Relaxed surfaces of SrFe5P3 (Cmcm)

Miller indices refer to the conventional cell with roughly a = 3.7 Å, b = 12.1 Å, c = 11.8 Å. A slab's termination, or an adsorbate's site, needn't be the most stable one. Unless it was free, the lattice is the bulk crystal's, which may come from another functional.

A (001) slab (20 Fe, 12 P and 4 Sr atoms), relaxed in r2SCAN with the first 14 atoms held:
36
Lattice="3.6496 0 0 0 12.0133 0 0 0 26.0623" pbc="T T F"
Fe 0 5.338 11.132
Fe 1.825 11.345 11.132
Sr 0 1.921 12.398
P 1.825 4.53 12.398
Sr 1.825 7.928 12.398
P 0 10.537 12.398
Fe 0 5.338 13.664
Fe 1.825 11.345 13.664
Fe 1.825 3.741 14.613
Fe 0 9.748 14.613
P 1.825 1.479 14.818
P 0 7.486 14.818
Fe 0 0 15.38
Fe 1.825 6.007 15.38
Fe 1.825 0.791 7.851
Fe 0 6.797 7.851
P 0 4.578 8.746
P 1.825 10.585 8.746
Fe 0 2.31 8.761
Fe 1.825 8.317 8.761
Fe 0 0.044 9.394
Fe 1.825 6.051 9.394
P 1.825 1.502 10.066
P 0 7.509 10.066
Fe 1.825 3.784 10.173
Fe 0 9.791 10.173
P 0 4.535 15.987
P 1.825 10.542 15.987
Fe 0 2.265 16.12
Fe 1.825 8.272 16.12
Fe 1.825 0.718 17.123
Fe 0 6.725 17.123
Sr 1.825 3.986 18.338
Sr 0 9.993 18.338
P 0 1.45 18.391
P 1.825 7.457 18.391

A (001) slab (20 Fe, 12 P and 4 Sr atoms), relaxed in r2SCAN:
36
Lattice="3.6496 0 0 0 12.0133 0 0 0 27.3287" pbc="T T F"
Sr 0 2.065 7.84
P 1.825 4.45 7.856
Fe 0 5.338 8.925
Fe 1.825 11.303 9.09
P 0 7.506 9.953
Fe 0 9.758 9.992
Fe 1.825 3.686 10.063
P 1.825 1.476 10.174
Fe 1.825 5.997 10.535
Fe 0 12.002 10.695
P 0 4.518 11.253
P 1.825 10.534 11.326
Fe 1.825 8.252 11.4
Fe 0 2.247 11.528
Fe 0 6.713 12.282
Fe 1.825 0.696 12.447
Sr 1.825 4.114 13.64
P 1.825 7.471 13.61
P 0 1.464 13.718
Sr 0 10.12 13.689
Fe 0 6.702 14.882
Fe 1.825 0.707 15.047
Fe 1.825 8.253 15.8
Fe 0 2.245 15.929
P 0 4.528 16.003
P 1.825 10.524 16.076
Fe 1.825 5.996 16.633
Fe 0 12.004 16.794
P 0 7.483 17.155
Fe 1.825 3.752 17.337
Fe 0 9.693 17.265
P 1.825 1.499 17.376
Fe 0 5.297 18.239
Fe 1.825 11.345 18.404
Sr 1.825 8.072 19.488
P 0 10.457 19.473

A (010) slab (20 Fe, 12 P and 4 Sr atoms), relaxed in r2SCAN:
36
Lattice="3.6496 0 0 0 11.9287 0 0 0 25.9382" pbc="T T F"
Fe 1.825 6.784 7.81
Fe 1.825 11.11 7.81
Sr 1.825 2.982 8.184
P 0 0.566 8.274
P 0 5.399 8.274
P 1.825 8.947 8.501
Fe 0 7.654 9.31
Fe 0 10.239 9.31
Fe 1.825 0.069 9.961
Fe 1.825 5.895 9.961
Fe 0 1.711 10.66
Fe 0 4.253 10.66
P 0 6.518 11.426
P 0 11.375 11.426
P 1.825 2.982 11.451
Sr 1.825 8.947 11.856
Fe 1.825 0.757 12.26
Fe 1.825 5.207 12.26
Fe 0 6.722 13.679
Fe 0 11.171 13.679
Sr 0 2.982 14.082
P 1.825 0.553 14.514
P 1.825 5.411 14.514
P 0 8.947 14.488
Fe 1.825 7.676 15.278
Fe 1.825 10.217 15.278
Fe 0 6.034 15.978
Fe 0 11.859 15.978
Fe 1.825 1.69 16.628
Fe 1.825 4.274 16.628
P 0 2.982 17.439
P 1.825 6.53 17.664
P 1.825 11.363 17.664
Sr 0 8.947 17.754
Fe 0 0.819 18.128
Fe 0 5.145 18.128

A (021) slab (40 Fe, 24 P and 8 Sr atoms), relaxed in r2SCAN:
72
Lattice="3.6496 0 0 0 26.7113 0 0 0 26.1297" pbc="T T F"
Fe 0 0.147 7.89
Sr 0 23.137 8.179
Sr 1.825 9.942 8.258
P 1.825 25.552 8.545
P 1.825 5.64 8.736
P 0 18.904 8.707
P 0 12.268 8.794
Fe 1.825 20.368 8.814
Fe 0 7.104 8.861
Fe 1.825 1.098 9.254
Fe 0 14.453 9.401
Fe 1.825 12.987 10.09
Fe 0 26.371 10.102
Fe 1.825 3.562 10.213
Fe 0 16.849 10.245
P 0 2.042 10.312
Fe 1.825 18.6 10.331
Fe 0 5.323 10.367
P 0 8.744 10.447
P 1.825 15.357 10.38
P 1.825 22.042 10.386
Fe 0 20.5 10.549
Fe 1.825 7.216 10.594
Fe 1.825 24.408 10.626
Fe 0 11.085 10.778
Fe 0 22.766 11.65
Fe 1.825 9.473 11.728
P 0 18.51 11.916
P 1.825 5.201 11.952
P 0 25.148 12
Fe 0 3.617 12.055
P 1.825 11.857 12.054
Fe 1.825 16.977 12.087
Sr 1.825 0.802 12.692
Sr 0 14.196 12.722
Fe 1.825 23.955 12.971
Fe 0 10.708 13.158
Sr 0 7.15 13.436
Sr 1.825 20.468 13.406
Fe 0 17.686 14.042
Fe 1.825 4.335 14.073
P 1.825 9.516 14.128
P 0 22.807 14.075
P 0 2.751 14.176
P 1.825 16.154 14.213
Fe 0 25.191 14.4
Fe 1.825 11.898 14.479
Fe 1.825 23.579 15.35
Fe 0 0.737 15.534
Fe 0 10.255 15.502
Fe 1.825 14.164 15.579
P 0 12.622 15.743
P 0 19.307 15.749
P 1.825 25.92 15.681
Fe 1.825 2.63 15.763
P 1.825 5.911 15.817
Fe 0 16.064 15.799
Fe 0 4.39 15.916
Fe 1.825 17.815 15.884
Fe 1.825 8.293 16.027
Fe 0 21.677 16.039
Fe 1.825 20.211 16.728
Fe 0 6.855 16.874
Fe 1.825 0.849 17.267
Fe 0 14.295 17.314
P 1.825 22.396 17.335
P 0 2.313 17.393
P 1.825 15.759 17.422
P 0 9.112 17.584
Sr 1.825 11.526 17.949
Sr 0 24.723 17.87
Fe 1.825 7.806 18.238

A (100) slab (60 Fe, 36 P and 12 Sr atoms), relaxed in r2SCAN:
108
Lattice="11.9287 0 0 0 12.0133 0 0 0 24.5239" pbc="T T F"
Sr 8.947 1.927 7.535
Sr 2.982 10.086 7.535
P 0.507 4.433 7.633
P 5.458 4.433 7.633
P 6.471 7.58 7.633
P 11.422 7.58 7.633
P 2.982 1.219 7.723
P 8.947 10.795 7.723
Fe 0 0 7.825
Fe 5.964 0 7.825
Fe 7.534 5.461 7.833
Fe 10.359 5.461 7.833
Fe 1.57 6.552 7.833
Fe 4.394 6.552 7.833
Fe 0.896 2.239 7.976
Fe 5.069 2.239 7.976
Fe 6.86 9.775 7.976
Fe 11.033 9.775 7.976
Sr 2.982 4.072 9.418
Sr 8.947 7.942 9.418
P 6.595 1.487 9.547
P 11.298 1.487 9.547
Fe 6.743 3.712 9.539
Fe 11.15 3.712 9.539
P 8.947 4.487 9.456
Fe 0 6.007 9.523
Fe 5.964 6.007 9.523
P 2.982 7.526 9.456
Fe 0.778 8.301 9.539
Fe 5.186 8.301 9.539
P 0.631 10.526 9.547
P 5.334 10.526 9.547
Fe 1.711 0.657 9.65
Fe 4.254 0.657 9.65
Fe 7.675 11.356 9.65
Fe 10.218 11.356 9.65
P 0.56 4.529 11.322
P 5.404 4.529 11.322
Fe 7.682 5.339 11.316
Fe 10.211 5.339 11.316
Fe 1.717 6.674 11.316
Fe 4.247 6.674 11.316
P 6.524 7.484 11.322
P 11.369 7.484 11.322
Fe 0 0 11.37
Fe 5.964 0 11.37
P 2.982 1.498 11.426
Sr 8.947 1.916 11.385
Fe 0.761 2.28 11.367
Fe 5.203 2.28 11.367
Fe 6.726 9.734 11.367
Fe 11.167 9.734 11.367
Sr 2.982 10.098 11.385
P 8.947 10.515 11.426
Sr 2.982 4.091 13.139
P 8.947 4.509 13.098
P 2.982 7.505 13.098
Sr 8.947 7.923 13.139
Fe 1.717 0.668 13.208
Fe 4.247 0.668 13.208
P 6.524 1.477 13.201
P 11.369 1.477 13.201
Fe 6.726 3.727 13.157
Fe 11.167 3.727 13.157
Fe 0 6.007 13.154
Fe 5.964 6.007 13.154
Fe 0.762 8.287 13.157
Fe 5.203 8.287 13.157
P 0.56 10.536 13.201
P 5.404 10.536 13.201
Fe 7.682 11.345 13.208
Fe 10.211 11.345 13.208
Fe 7.675 5.35 14.874
Fe 10.218 5.35 14.874
Fe 1.711 6.663 14.874
Fe 4.254 6.663 14.874
Fe 0 0 15.001
Fe 5.964 0 15.001
Fe 0.778 2.294 14.985
Fe 5.186 2.294 14.985
P 0.63 4.52 14.977
P 5.334 4.52 14.977
P 6.595 7.493 14.977
P 11.298 7.493 14.977
Fe 6.742 9.719 14.985
Fe 11.151 9.719 14.985
P 2.982 1.52 15.069
Sr 8.947 1.935 15.106
Sr 2.982 10.078 15.106
P 8.947 10.493 15.069
Fe 6.86 3.768 16.548
Fe 11.033 3.768 16.548
Fe 0.895 8.245 16.548
Fe 5.069 8.245 16.548
Fe 1.57 0.546 16.691
Fe 4.394 0.546 16.691
Fe 0 6.007 16.698
Fe 5.964 6.007 16.698
Fe 7.534 11.467 16.691
Fe 10.359 11.467 16.691
P 8.947 4.787 16.802
P 2.982 7.226 16.802
P 6.471 1.573 16.89
P 11.422 1.573 16.89
P 0.507 10.44 16.89
P 5.457 10.44 16.89
Sr 2.982 4.08 16.989
Sr 8.947 7.933 16.989

A (001) slab (40 Fe, 24 P and 8 Sr atoms), relaxed in r2SCAN:
72
Lattice="7.2991 0 0 0 12.0133 0 0 0 27.3287" pbc="T T F"
P 1.744 4.648 7.628
P 0.08 10.655 7.628
Sr 0.147 1.924 7.671
Sr 1.678 7.93 7.671
Fe 0.034 5.244 9.033
Fe 3.56 5.248 8.985
Fe 1.791 11.251 9.033
Fe 5.564 11.254 8.985
Fe 1.836 3.725 9.912
Fe 7.288 9.732 9.912
P 1.88 1.459 10.042
P 5.447 1.467 9.965
Fe 5.449 3.715 9.982
P 3.677 7.474 9.965
P 7.243 7.466 10.042
Fe 3.674 9.721 9.982
Fe 5.453 5.987 10.6
Fe 3.671 11.993 10.6
Fe 0.008 0.001 10.665
Fe 1.817 6.008 10.665
P 3.655 4.539 11.281
P 7.269 4.544 11.294
P 5.469 10.545 11.281
P 1.855 10.551 11.294
Fe 0.021 2.264 11.433
Fe 3.646 2.257 11.444
Fe 1.804 8.271 11.433
Fe 5.478 8.263 11.444
Fe 5.485 0.727 12.344
Fe 3.639 6.734 12.344
Fe 1.835 0.718 12.371
Fe 7.289 6.724 12.371
P 0.009 1.478 13.663
P 3.658 1.478 13.666
Sr 1.817 4.114 13.651
Sr 5.467 4.114 13.678
P 1.816 7.484 13.663
P 5.465 7.484 13.666
Sr 0.008 10.12 13.651
Sr 3.657 10.12 13.678
Fe 1.836 0.727 14.985
Fe 5.484 0.718 14.958
Fe 3.639 6.724 14.958
Fe 7.288 6.734 14.985
Fe 3.67 2.264 15.896
Fe 7.296 2.257 15.885
Fe 1.828 8.263 15.885
Fe 5.453 8.271 15.896
P 0.006 4.539 16.048
P 3.619 4.544 16.034
P 1.819 10.545 16.048
P 5.505 10.551 16.034
Fe 3.657 0.001 16.663
Fe 1.803 5.987 16.729
Fe 5.466 6.008 16.663
Fe 0.021 11.993 16.729
P 5.53 1.459 17.287
Fe 1.8 3.715 17.347
P 3.594 7.466 17.287
Fe 0.025 9.721 17.347
P 1.797 1.467 17.364
Fe 5.485 3.725 17.417
P 0.028 7.474 17.364
Fe 3.638 9.732 17.417
Fe 3.684 5.244 18.296
Fe 7.21 5.248 18.344
Fe 1.914 11.254 18.344
Fe 5.44 11.251 18.296
Sr 3.796 1.924 19.658
P 5.394 4.648 19.701
Sr 5.328 7.93 19.658
P 3.73 10.655 19.701
